Relaxed surfaces of Mn2CuAlO6 (Ibca)

Miller indices refer to the conventional cell with roughly a = 9.2 Å, b = 9.3 Å, c = 9.3 Å. A slab's termination, or an adsorbate's site, needn't be the most stable one. Unless it was free, the lattice is the bulk crystal's, which may come from another functional.

A (111) slab (12 Al, 12 Cu, 24 Mn and 72 O atoms, net moment 86 μB), relaxed in r2SCAN+U:
120
Lattice="12.928 0 0 -6.4215 11.3469 0 0 0 21.6689" pbc="T T F"
O -1.338 7.715 6.981
O 0.377 5.619 7.267
O 1.548 8.223 7.284
O -2.857 5.236 7.405
O 6.207 5.422 7.547
O 5.194 2.342 7.57
O 8.208 2.817 7.592
O 3.261 5.726 7.563
O -2.855 11.154 7.563
O 11.365 2.728 7.685
O -0.16 11.082 7.698
O 4.74 7.926 7.768
Mn 4.704 4.421 7.92
Cu 8.229 4.742 7.907
Al -2.752 7.064 7.94
Mn 3.398 1.633 8.015
Al 6.828 1.592 8.036
O 1.348 0.945 8.066
Mn 9.772 1.737 8.099
Cu 1.754 4.693 8.066
Mn 0.065 7.294 8.056
Mn 6.489 7.272 8.097
Mn 1.429 10.036 8.092
O 8.394 0.485 8.177
Mn -1.309 4.574 8.15
Al 2.995 7.459 8.248
Cu -1.543 9.995 8.19
O 8.348 6.721 8.309
Cu 4.921 9.74 8.337
Mn -4.433 10.343 8.27
Al -0.221 1.757 8.496
O 6.922 9.221 8.536
O 11.29 0.407 8.608
O 3.063 3.483 8.587
O -3.059 8.884 8.582
O 0.387 3.669 8.886
O 3.019 9.36 8.942
O -1.364 6.393 9.02
O -0.196 8.994 9.108
O 1.571 6.692 9.246
O 5.147 4.125 9.732
O 6.755 1.869 9.859
O 8.024 4.407 9.913
O 3.634 1.494 10.058
O 6.281 7.234 10.227
O -0.261 1.703 10.32
O 9.692 1.979 10.306
O 3.635 7.379 10.413
O -4.633 10.435 10.361
O -1.713 4.131 10.465
O 5.173 9.807 10.526
Mn 11.21 0.462 10.627
Al 3.612 3.381 10.57
Mn 7.991 6.253 10.622
Al 6.904 9.104 10.648
O -1.722 10.397 10.644
Cu 8.163 0.882 10.718
Cu 1.849 0.996 10.77
Mn 0.086 3.533 10.827
Mn 6.531 3.528 10.821
Mn -3.127 9.203 10.834
Mn 3.338 9.207 10.834
Cu -1.686 6.072 10.901
Cu 4.928 6.185 10.949
Mn 5.096 0.823 11.045
Mn 1.875 6.61 11.045
O -4.539 8.018 11.038
Al -0.231 9.325 11.029
Al 9.501 3.679 11.104
O 1.499 8.613 11.136
O 1.886 2.941 11.201
O 0.427 5.36 11.34
O -1.624 7.978 11.312
O 3.036 11.032 11.254
O 3.42 5.082 11.373
O 0.381 11.189 11.45
O 9.446 5.556 11.602
O 5.071 2.671 11.706
O 6.335 5.193 11.795
O 7.94 2.97 11.901
O 11.523 0.373 12.422
O 6.856 9.425 12.564
O 1.528 0.67 12.653
O 3.661 9.042 12.721
O -0.223 3.39 12.765
O 10.034 3.576 13.058
O 1.802 6.65 13.057
O -0.244 9.196 13.136
O -3.189 9.536 13.107
Al 0.386 5.301 13.165
Cu 1.759 8.664 13.328
O 4.744 0.357 13.425
Mn -1.815 8.072 13.404
Al 3.68 10.95 13.425
Mn 1.455 2.481 13.512
O 4.699 6.554 13.527
Cu -4.708 8.425 13.493
Cu 11.336 2.369 13.588
Mn 3.323 5.303 13.574
Al 6.267 5.45 13.631
Mn 9.706 5.429 13.646
O -1.182 6.108 13.594
Mn 5.255 8.356 13.566
Mn 0.195 11.138 13.589
Mn 6.602 11.108 13.613
Mn 8.391 2.656 13.729
Al -3.51 11.344 13.749
Cu 4.872 2.275 13.868
O 1.947 10.476 13.909
O 1.715 4.326 13.984
O 6.835 7.317 13.958
O 9.827 1.341 14.094
O 6.872 1.654 14.101
O 4.897 4.213 14.082
O 7.905 4.712 14.091
O -3.393 7.253 14.098
O 3.01 1.827 14.272
O -0.197 1.459 14.389
O 5.124 10.191 14.387
O -4.929 10.68 14.689

A (111) slab (12 Al, 12 Cu, 24 Mn and 72 O atoms, net moment 84 μB), relaxed in r2SCAN+U:
120
Lattice="12.928 0 0 -6.4215 11.3469 0 0 0 21.6689" pbc="T T F"
O -1.337 7.711 5.727
O 0.38 5.615 6.013
O 1.547 8.221 6.031
O -2.858 5.228 6.158
O 5.185 2.329 6.326
O 8.2 2.812 6.338
O 6.211 5.415 6.309
O 3.256 5.723 6.306
O -2.857 11.152 6.312
O 11.365 2.722 6.437
O -0.162 11.075 6.449
O 4.737 7.923 6.517
Cu 8.222 4.746 6.629
Mn 4.698 4.42 6.681
Al -2.75 7.061 6.685
O 1.351 0.952 6.816
Mn 3.396 1.632 6.766
Al 6.82 1.587 6.789
Mn 9.768 1.733 6.848
Cu 1.754 4.691 6.815
Mn 0.066 7.289 6.801
Mn 6.489 7.269 6.84
Mn 1.428 10.033 6.842
O 8.389 0.482 6.929
Mn -1.307 4.569 6.903
Cu -1.545 9.991 6.937
O 8.349 6.721 7.039
Al 2.994 7.456 6.99
Mn -4.436 10.341 7.017
Cu 4.921 9.739 7.088
Al -0.219 1.76 7.247
O 3.059 3.485 7.341
O -3.057 8.881 7.332
O 6.921 9.222 7.281
O 11.294 0.402 7.357
O 0.386 3.67 7.636
O 3.019 9.356 7.692
O -1.36 6.387 7.764
O -0.198 8.984 7.852
O 1.576 6.688 7.994
O 5.145 4.098 8.507
O 6.75 1.863 8.617
O 8.022 4.403 8.663
O 3.645 1.503 8.81
O 9.677 1.98 9.041
O 6.29 7.231 8.972
O -0.261 1.706 9.069
O -4.631 10.434 9.109
O -1.718 4.126 9.216
O 3.635 7.381 9.175
Al 3.602 3.382 9.319
O 5.173 9.797 9.284
Mn 11.221 0.453 9.373
Mn 7.994 6.25 9.371
Al 6.906 9.093 9.395
O -1.721 10.392 9.379
Cu 8.163 0.877 9.461
Cu 1.859 0.992 9.524
Mn 0.084 3.532 9.581
Mn 6.547 3.531 9.583
Cu -1.692 6.068 9.642
Mn -3.129 9.204 9.582
Mn 3.334 9.206 9.583
Cu 4.933 6.186 9.704
Mn 5.1 0.812 9.794
Al 9.489 3.68 9.843
Mn 1.886 6.606 9.79
O -4.534 8.016 9.789
Al -0.236 9.31 9.771
O 1.884 2.935 9.948
O 1.494 8.601 9.881
O 3.033 11.033 10.005
O 3.404 5.086 10.115
O 0.429 5.363 10.094
O -1.627 7.973 10.055
O 0.386 11.179 10.19
O 9.45 5.557 10.354
O 5.069 2.659 10.502
O 6.348 5.196 10.55
O 7.948 2.964 10.66
O 11.525 0.37 11.171
O 6.87 9.423 11.314
O 1.526 0.675 11.401
O -0.219 3.394 11.528
O 3.649 9.054 11.476
O 10.035 3.576 11.822
O 1.804 6.661 11.807
O -3.199 9.526 11.834
Al 0.387 5.306 11.917
O -0.25 9.187 11.881
O 4.744 0.341 12.124
Mn -1.822 8.067 12.148
Cu 1.75 8.672 12.078
O 4.706 6.58 12.225
Cu -4.711 8.417 12.229
Al 3.676 10.954 12.169
Cu 11.341 2.371 12.348
Mn 1.474 2.495 12.262
Mn 3.327 5.33 12.318
O -1.184 6.113 12.348
Mn 5.241 8.378 12.326
Mn 0.183 11.141 12.325
Mn 9.698 5.429 12.398
Al 6.277 5.476 12.375
Mn 6.607 11.119 12.364
Al 2.916 0.001 12.481
Cu 4.872 2.317 12.535
Mn 8.397 2.642 12.484
O 1.73 4.341 12.728
O 6.834 7.334 12.72
O 1.933 10.487 12.651
O 4.894 4.253 12.827
O 7.91 4.733 12.84
O 9.838 1.339 12.856
O 6.883 1.647 12.856
O -3.399 7.255 12.854
O 3.024 1.834 13.008
O 5.125 10.187 13.134
O -0.214 1.447 13.152
O -4.917 10.698 13.439

A (111) slab with CO added as an adsorbate (12 Al, 1 C, 12 Cu, 24 Mn and 73 O atoms, net moment 84 μB), relaxed in r2SCAN+U with the first 40 atoms held:
122
Lattice="12.928 0 0 -6.4215 11.3469 0 0 0 21.6689" pbc="T T F"
O -1.337 7.711 5.727
O 0.38 5.615 6.013
O 1.547 8.221 6.031
O -2.858 5.228 6.158
O 5.185 2.329 6.326
O 8.2 2.812 6.338
O 6.211 5.415 6.309
O 3.256 5.723 6.306
O -2.857 11.152 6.312
O 11.365 2.722 6.437
O -0.162 11.075 6.449
O 4.737 7.923 6.517
Cu 8.222 4.746 6.629
Mn 4.698 4.42 6.681
Al -2.75 7.061 6.685
O 1.351 0.952 6.816
Mn 3.396 1.632 6.766
Al 6.82 1.587 6.789
Mn 9.768 1.733 6.848
Cu 1.754 4.691 6.815
Mn 0.066 7.289 6.801
Mn 6.489 7.269 6.84
Mn 1.428 10.033 6.842
O 8.389 0.482 6.929
Mn -1.307 4.569 6.903
Cu -1.545 9.991 6.937
O 8.349 6.721 7.039
Al 2.994 7.456 6.99
Mn -4.436 10.341 7.017
Cu 4.921 9.739 7.088
Al -0.219 1.76 7.247
O 3.059 3.485 7.341
O -3.057 8.881 7.332
O 6.921 9.222 7.281
O 11.294 0.402 7.357
O 0.386 3.67 7.636
O 3.019 9.356 7.692
O -1.36 6.387 7.764
O -0.198 8.984 7.852
O 1.576 6.688 7.994
O 5.143 4.1 8.507
O 6.748 1.861 8.616
O 8.031 4.405 8.675
O 3.641 1.502 8.809
O 9.677 1.978 9.041
O 6.298 7.234 8.973
O -0.265 1.709 9.07
O -4.634 10.432 9.111
O -1.722 4.131 9.219
O 3.632 7.384 9.179
Al 3.595 3.382 9.314
O 5.171 9.796 9.285
Mn 11.22 0.453 9.373
Mn 7.996 6.251 9.387
Al 6.904 9.088 9.397
O -1.722 10.393 9.377
Cu 8.162 0.877 9.463
Cu 1.854 0.99 9.525
Mn 0.082 3.535 9.583
Mn 6.546 3.53 9.585
Cu -1.697 6.071 9.641
Mn -3.129 9.206 9.584
Mn 3.332 9.207 9.584
Cu 4.935 6.183 9.7
Mn 5.097 0.813 9.793
Al 9.488 3.677 9.849
Mn 1.903 6.601 9.786
O -4.532 8.017 9.798
Al -0.238 9.307 9.767
O 1.879 2.931 9.948
O 1.49 8.584 9.881
O 3.029 11.033 10.011
O 3.381 5.093 10.097
O 0.437 5.371 10.091
O -1.627 7.976 10.052
O 0.385 11.175 10.188
O 9.454 5.562 10.382
O 5.064 2.662 10.498
O 6.347 5.189 10.553
O 7.944 2.951 10.659
O 11.522 0.372 11.171
O 6.866 9.419 11.317
O 1.519 0.672 11.401
O -0.225 3.401 11.527
O 3.648 9.053 11.476
O 10.023 3.574 11.815
O 1.822 6.662 11.802
O -3.198 9.52 11.841
Al 0.402 5.324 11.912
O -0.248 9.189 11.882
O 4.738 0.341 12.12
Mn -1.814 8.061 12.145
Cu 1.75 8.675 12.077
O 4.703 6.576 12.23
Cu -4.712 8.41 12.229
Al 3.671 10.955 12.165
Cu 11.332 2.374 12.344
Mn 1.466 2.495 12.262
Mn 3.32 5.329 12.318
Mn 5.242 8.372 12.323
Mn 0.179 11.141 12.325
Mn 9.691 5.412 12.424
Al 6.256 5.456 12.376
O -1.136 6.161 12.353
Mn 6.601 11.118 12.366
Cu 4.854 2.313 12.535
Mn 8.377 2.651 12.493
Al -3.513 11.343 12.481
O 1.725 4.343 12.73
O 6.832 7.324 12.72
O 1.929 10.488 12.654
O 9.825 1.342 12.848
O 4.867 4.245 12.824
O 6.871 1.648 12.864
O 7.857 4.682 12.857
O -3.401 7.243 12.851
O 3.012 1.827 13.014
O 5.119 10.187 13.134
O -0.223 1.449 13.151
O -4.925 10.694 13.44
C -2.668 5.007 14.8
O -2.558 5.296 15.88

A (111) slab with CO added as an adsorbate (12 Al, 1 C, 12 Cu, 24 Mn and 73 O atoms, net moment 86 μB), relaxed in r2SCAN+U with the first 40 atoms held:
122
Lattice="12.928 0 0 -6.4215 11.3469 0 0 0 21.6689" pbc="T T F"
O -1.337 7.711 5.727
O 0.38 5.615 6.013
O 1.547 8.221 6.031
O -2.858 5.228 6.158
O 5.185 2.329 6.326
O 8.2 2.812 6.338
O 6.211 5.415 6.309
O 3.256 5.723 6.306
O -2.857 11.152 6.312
O 11.365 2.722 6.437
O -0.162 11.075 6.449
O 4.737 7.923 6.517
Cu 8.222 4.746 6.629
Mn 4.698 4.42 6.681
Al -2.75 7.061 6.685
O 1.351 0.952 6.816
Mn 3.396 1.632 6.766
Al 6.82 1.587 6.789
Mn 9.768 1.733 6.848
Cu 1.754 4.691 6.815
Mn 0.066 7.289 6.801
Mn 6.489 7.269 6.84
Mn 1.428 10.033 6.842
O 8.389 0.482 6.929
Mn -1.307 4.569 6.903
Cu -1.545 9.991 6.937
O 8.349 6.721 7.039
Al 2.994 7.456 6.99
Mn -4.436 10.341 7.017
Cu 4.921 9.739 7.088
Al -0.219 1.76 7.247
O 3.059 3.485 7.341
O -3.057 8.881 7.332
O 6.921 9.222 7.281
O 11.294 0.402 7.357
O 0.386 3.67 7.636
O 3.019 9.356 7.692
O -1.36 6.387 7.764
O -0.198 8.984 7.852
O 1.576 6.688 7.994
O 5.155 4.09 8.523
O 6.762 1.867 8.634
O 7.996 4.427 8.655
O 3.641 1.502 8.825
O 9.642 2.001 8.988
O 6.299 7.217 8.983
O -0.251 1.7 9.062
O -4.64 10.425 9.118
O -1.748 4.119 9.23
O 3.628 7.373 9.162
Al 3.602 3.378 9.317
O 5.172 9.786 9.321
Mn 11.197 0.534 9.376
Mn 7.977 6.246 9.446
Al 6.891 9.08 9.371
O -1.719 10.396 9.381
Cu 8.168 0.887 9.493
Cu 1.861 0.967 9.562
Mn 0.081 3.524 9.591
Mn 6.549 3.53 9.623
Cu -1.751 6.077 9.635
Mn -3.135 9.21 9.587
Mn 3.342 9.194 9.576
Al 9.415 3.72 9.652
Cu 4.921 6.172 9.697
Mn 5.109 0.816 9.795
Mn 1.867 6.601 9.79
O 8.389 8.017 9.829
Al -0.246 9.306 9.776
O 1.484 8.593 9.879
O 1.878 2.913 9.955
O 3.385 5.082 10.112
O 0.412 5.339 10.103
O -1.663 7.981 10.061
O 3.064 11.034 10.073
O 0.39 11.185 10.215
O 9.436 5.485 10.432
O 5.089 2.661 10.507
O 6.325 5.196 10.582
O 8.057 3.037 10.707
O 11.559 0.595 11.239
O 6.833 9.405 11.317
O 1.515 0.605 11.465
O -0.27 3.294 11.485
O 3.612 9.008 11.453
O 1.766 6.648 11.807
Al 0.329 5.316 11.92
O -0.278 9.199 11.868
O -3.251 9.588 11.887
Cu 11.078 2.275 11.993
O 4.778 0.352 12.101
Cu 1.702 8.616 12.1
Al 3.546 10.921 12.07
Mn 1.469 2.511 12.201
Mn -1.845 8.103 12.172
Cu -4.742 8.41 12.191
Mn 3.263 5.315 12.329
O 4.634 6.572 12.309
Mn 5.207 8.342 12.281
Mn 6.543 11.048 12.328
Mn 0.183 11.149 12.333
Al 6.19 5.462 12.409
O -1.197 6.169 12.366
Al 3.009 0.05 12.469
O 9.565 1.31 12.519
Mn 9.648 5.467 12.532
Cu 4.909 2.33 12.563
Mn 8.323 2.784 12.613
O 10.046 3.681 12.599
O 1.658 4.335 12.707
O 6.798 7.311 12.685
O 1.881 10.407 12.687
O 4.827 4.254 12.839
O 6.818 1.707 12.893
O 3.051 1.894 12.9
O 7.77 4.691 12.924
O -3.435 7.318 12.857
O 5.031 10.211 13.058
O 0.251 1.112 13.692
O -4.568 10.914 13.835
C 1.204 0.573 14.486
O 1.443 0.934 15.6

A (111) slab with CO added as an adsorbate (12 Al, 1 C, 12 Cu, 24 Mn and 73 O atoms, net moment 84 μB), relaxed in r2SCAN+U with the first 40 atoms held:
122
Lattice="12.928 0 0 -6.4215 11.3469 0 0 0 21.6689" pbc="T T F"
O -1.337 7.711 5.727
O 0.38 5.615 6.013
O 1.547 8.221 6.031
O -2.858 5.228 6.158
O 5.185 2.329 6.326
O 8.2 2.812 6.338
O 6.211 5.415 6.309
O 3.256 5.723 6.306
O -2.857 11.152 6.312
O 11.365 2.722 6.437
O -0.162 11.075 6.449
O 4.737 7.923 6.517
Cu 8.222 4.746 6.629
Mn 4.698 4.42 6.681
Al -2.75 7.061 6.685
O 1.351 0.952 6.816
Mn 3.396 1.632 6.766
Al 6.82 1.587 6.789
Mn 9.768 1.733 6.848
Cu 1.754 4.691 6.815
Mn 0.066 7.289 6.801
Mn 6.489 7.269 6.84
Mn 1.428 10.033 6.842
O 8.389 0.482 6.929
Mn -1.307 4.569 6.903
Cu -1.545 9.991 6.937
O 8.349 6.721 7.039
Al 2.994 7.456 6.99
Mn -4.436 10.341 7.017
Cu 4.921 9.739 7.088
Al -0.219 1.76 7.247
O 3.059 3.485 7.341
O -3.057 8.881 7.332
O 6.921 9.222 7.281
O 11.294 0.402 7.357
O 0.386 3.67 7.636
O 3.019 9.356 7.692
O -1.36 6.387 7.764
O -0.198 8.984 7.852
O 1.576 6.688 7.994
O 5.153 4.109 8.522
O 6.749 1.851 8.627
O 3.626 1.492 8.803
O 8.051 4.39 8.764
O 9.652 1.971 9.03
O 6.319 7.233 8.972
O -0.282 1.729 9.072
O -4.645 10.418 9.121
O -1.731 4.146 9.227
O 3.612 7.392 9.181
Al 3.575 3.374 9.297
O 5.147 9.772 9.287
Mn 11.232 0.436 9.364
Mn 7.986 6.255 9.415
Al 6.891 9.064 9.395
O -1.731 10.393 9.388
Cu 8.154 0.857 9.458
Cu 1.85 0.973 9.542
Mn 0.088 3.54 9.58
Mn 6.519 3.522 9.614
Cu -1.693 6.086 9.631
Mn -3.137 9.206 9.586
Mn 3.311 9.198 9.583
Cu 4.932 6.167 9.695
Mn 5.074 0.817 9.808
Al 9.493 3.653 9.838
Mn 1.96 6.581 9.769
O -4.531 8.01 9.824
Al -0.251 9.292 9.758
O 1.866 2.912 9.946
O 1.466 8.515 9.883
O 3.284 5.106 10.04
O -1.636 7.978 10.047
O 0.46 5.4 10.084
O 3.002 11.02 10.052
O 0.383 11.162 10.183
O 5.037 2.666 10.484
O 9.467 5.582 10.451
O 6.353 5.154 10.586
O 7.951 2.839 10.698
O 11.505 0.369 11.167
O 6.834 9.391 11.321
O 1.492 0.657 11.409
O -0.236 3.407 11.515
O 3.633 9.03 11.468
O 9.996 3.582 11.789
O 1.855 6.661 11.792
Al 0.427 5.358 11.906
O -0.254 9.203 11.872
O -3.212 9.516 11.856
O 4.715 0.342 12.139
Cu 1.741 8.661 12.081
Al 3.627 10.945 12.117
O 4.681 6.554 12.212
Mn -1.805 8.077 12.152
Cu -4.727 8.389 12.229
Cu 11.297 2.367 12.303
Mn 1.428 2.482 12.285
Mn 3.288 5.324 12.338
Mn 5.233 8.344 12.313
Mn 0.162 11.136 12.322
Al 6.184 5.388 12.382
Mn 9.691 5.415 12.351
O -1.046 6.249 12.37
Mn 6.564 11.103 12.369
Mn 8.299 2.685 12.463
Al -3.549 11.328 12.499
Cu 4.781 2.29 12.6
O 1.702 4.343 12.743
O 6.828 7.26 12.715
O 1.905 10.468 12.661
O 9.714 1.366 12.751
O 4.788 4.225 12.842
O -3.399 7.231 12.809
O 6.864 1.657 12.872
O 7.724 4.458 12.872
O -0.264 1.44 13.143
O 2.948 1.788 13.069
O 5.072 10.184 13.119
O -4.969 10.659 13.441
C -2.672 5.104 14.5
O -2.371 5.158 15.579

A (111) slab (12 Al, 12 Cu, 24 Mn and 72 O atoms, net moment 84 μB), relaxed in r2SCAN+U with the first 40 atoms held:
120
Lattice="12.928 0 0 -6.4215 11.3469 0 0 0 21.6689" pbc="T T F"
O -1.337 7.711 5.727
O 0.38 5.615 6.013
O 1.547 8.221 6.031
O -2.858 5.228 6.158
O 5.185 2.329 6.326
O 8.2 2.812 6.338
O 6.211 5.415 6.309
O 3.256 5.723 6.306
O -2.857 11.152 6.312
O 11.365 2.722 6.437
O -0.162 11.075 6.449
O 4.737 7.923 6.517
Cu 8.222 4.746 6.629
Mn 4.698 4.42 6.681
Al -2.75 7.061 6.685
O 1.351 0.952 6.816
Mn 3.396 1.632 6.766
Al 6.82 1.587 6.789
Mn 9.768 1.733 6.848
Cu 1.754 4.691 6.815
Mn 0.066 7.289 6.801
Mn 6.489 7.269 6.84
Mn 1.428 10.033 6.842
O 8.389 0.482 6.929
Mn -1.307 4.569 6.903
Cu -1.545 9.991 6.937
O 8.349 6.721 7.039
Al 2.994 7.456 6.99
Mn -4.436 10.341 7.017
Cu 4.921 9.739 7.088
Al -0.219 1.76 7.247
O 3.059 3.485 7.341
O -3.057 8.881 7.332
O 6.921 9.222 7.281
O 11.294 0.402 7.357
O 0.386 3.67 7.636
O 3.019 9.356 7.692
O -1.36 6.387 7.764
O -0.198 8.984 7.852
O 1.576 6.688 7.994
O 5.13 4.114 8.519
O 6.745 1.853 8.62
O 8.02 4.398 8.659
O 3.641 1.499 8.803
O 9.655 1.984 9.026
O 6.315 7.249 8.963
O -0.27 1.724 9.07
O -4.641 10.426 9.108
O -1.718 4.132 9.218
O 3.611 7.396 9.193
Al 3.576 3.385 9.299
O 5.151 9.776 9.286
Mn 11.237 0.442 9.37
Mn 7.984 6.255 9.388
Al 6.899 9.07 9.393
O -1.723 10.393 9.383
Cu 8.164 0.873 9.461
Cu 1.852 0.98 9.52
Mn 0.086 3.54 9.576
Mn 6.545 3.535 9.587
Cu -1.701 6.071 9.641
Mn -3.135 9.207 9.588
Mn 3.315 9.208 9.586
Cu 4.939 6.184 9.708
Mn 5.093 0.815 9.797
Al 9.48 3.68 9.835
Mn 1.949 6.587 9.779
O -4.525 8.015 9.817
Al -0.249 9.29 9.767
O 1.872 2.917 9.939
O 1.47 8.525 9.883
O 3.019 11.037 10.039
O 3.292 5.111 10.06
O 0.452 5.4 10.085
O -1.637 7.973 10.054
O 0.394 11.164 10.179
O 9.448 5.554 10.357
O 5.049 2.673 10.497
O 6.38 5.181 10.557
O 7.943 2.957 10.66
O 11.534 0.364 11.167
O 6.866 9.417 11.315
O 1.524 0.669 11.397
O -0.218 3.407 11.515
O 3.635 9.053 11.477
O 10.032 3.576 11.82
O 1.828 6.661 11.806
O -3.199 9.524 11.842
Al 0.396 5.319 11.907
O -0.251 9.186 11.878
O 4.741 0.344 12.106
Mn -1.826 8.063 12.149
Cu 1.745 8.677 12.082
O 4.71 6.573 12.163
Cu -4.715 8.41 12.231
Al 3.668 10.958 12.151
Cu 11.342 2.376 12.34
Mn 1.473 2.495 12.255
Mn 3.329 5.333 12.321
O -1.176 6.12 12.342
Mn 5.232 8.374 12.32
Mn 0.18 11.14 12.321
Mn 9.696 5.426 12.399
Al 6.286 5.469 12.365
Mn 6.604 11.115 12.36
Al 2.912 -0.001 12.477
Cu 4.868 2.316 12.533
Mn 8.395 2.643 12.484
O 1.732 4.344 12.722
O 6.824 7.331 12.729
O 1.926 10.489 12.66
O 9.84 1.339 12.844
O 4.89 4.257 12.82
O 6.877 1.647 12.851
O 7.916 4.725 12.854
O -3.402 7.251 12.86
O 3.021 1.833 13.005
O -0.214 1.451 13.141
O 5.119 10.182 13.125
O -4.922 10.698 13.437

A (111) slab with H2O added as an adsorbate (12 Al, 12 Cu, 2 H, 24 Mn and 73 O atoms, net moment 84 μB), relaxed in r2SCAN+U with the first 40 atoms held:
123
Lattice="12.928 0 0 -6.4215 11.3469 0 0 0 21.6689" pbc="T T F"
O -1.337 7.711 5.727
O 0.38 5.615 6.013
O 1.547 8.221 6.031
O -2.858 5.228 6.158
O 5.185 2.329 6.326
O 8.2 2.812 6.338
O 6.211 5.415 6.309
O 3.256 5.723 6.306
O -2.857 11.152 6.312
O 11.365 2.722 6.437
O -0.162 11.075 6.449
O 4.737 7.923 6.517
Cu 8.222 4.746 6.629
Mn 4.698 4.42 6.681
Al -2.75 7.061 6.685
O 1.351 0.952 6.816
Mn 3.396 1.632 6.766
Al 6.82 1.587 6.789
Mn 9.768 1.733 6.848
Cu 1.754 4.691 6.815
Mn 0.066 7.289 6.801
Mn 6.489 7.269 6.84
Mn 1.428 10.033 6.842
O 8.389 0.482 6.929
Mn -1.307 4.569 6.903
Cu -1.545 9.991 6.937
O 8.349 6.721 7.039
Al 2.994 7.456 6.99
Mn -4.436 10.341 7.017
Cu 4.921 9.739 7.088
Al -0.219 1.76 7.247
O 3.059 3.485 7.341
O -3.057 8.881 7.332
O 6.921 9.222 7.281
O 11.294 0.402 7.357
O 0.386 3.67 7.636
O 3.019 9.356 7.692
O -1.36 6.387 7.764
O -0.198 8.984 7.852
O 1.576 6.688 7.994
O 5.13 4.118 8.51
O 6.744 1.857 8.618
O 8.027 4.403 8.65
O 3.631 1.5 8.801
O 9.666 1.985 9.027
O 6.316 7.25 8.956
O -0.267 1.717 9.073
O -4.641 10.426 9.118
O -1.71 4.134 9.219
O 3.611 7.396 9.187
Al 3.573 3.385 9.296
O 5.156 9.784 9.287
Mn 11.227 0.449 9.368
Cu 8.162 0.872 9.449
Mn 7.987 6.258 9.382
Al 6.9 9.074 9.397
O -1.728 10.396 9.373
Cu 1.865 0.969 9.571
Mn 0.092 3.535 9.581
Mn 6.548 3.538 9.576
Cu -1.691 6.073 9.644
Mn -3.137 9.211 9.598
Mn 3.315 9.207 9.583
Cu 4.939 6.185 9.701
Mn 5.075 0.815 9.816
Al 9.488 3.682 9.834
Mn 1.947 6.59 9.778
O -4.528 8.016 9.825
Al -0.251 9.296 9.766
O 1.466 8.52 9.884
O 1.876 2.911 9.962
O 3.02 11.039 10.022
O 3.288 5.11 10.055
O 0.453 5.397 10.09
O -1.638 7.976 10.059
O 0.4 11.152 10.162
O 9.451 5.556 10.352
O 5.048 2.691 10.481
O 6.385 5.184 10.551
O 7.947 2.961 10.653
O 11.525 0.374 11.165
O 6.857 9.416 11.316
O 1.566 0.656 11.456
O -0.208 3.403 11.526
O 3.627 9.058 11.473
O 10.038 3.577 11.812
O 1.825 6.663 11.809
Al 0.396 5.309 11.911
O -0.259 9.198 11.876
O -3.196 9.518 11.866
O 4.757 0.398 11.993
O 4.707 6.582 12.124
Cu 1.737 8.684 12.077
Mn -1.828 8.068 12.158
Cu -4.722 8.408 12.239
Al 3.662 10.962 12.153
Cu 11.346 2.379 12.342
Mn 1.497 2.483 12.273
Mn 3.325 5.344 12.311
O -1.175 6.118 12.346
Mn 5.221 8.378 12.318
Mn 0.178 11.159 12.296
Mn 9.7 5.427 12.394
Al 6.29 5.479 12.356
Mn 6.589 11.114 12.357
Cu 4.856 2.347 12.498
Mn 8.399 2.645 12.475
Al -3.448 11.309 12.61
O 1.739 4.344 12.731
O 6.812 7.331 12.743
O 1.92 10.498 12.652
O 9.841 1.345 12.85
O 4.889 4.276 12.825
O 6.885 1.651 12.851
O 7.92 4.732 12.852
O -3.406 7.248 12.868
O -0.22 1.448 13.149
O 3.036 1.838 13.076
O 5.101 10.184 13.123
O -4.995 10.66 13.464
O -2.714 10.861 14.457
H -3.599 10.594 14.778
H 3.876 0.368 14.879
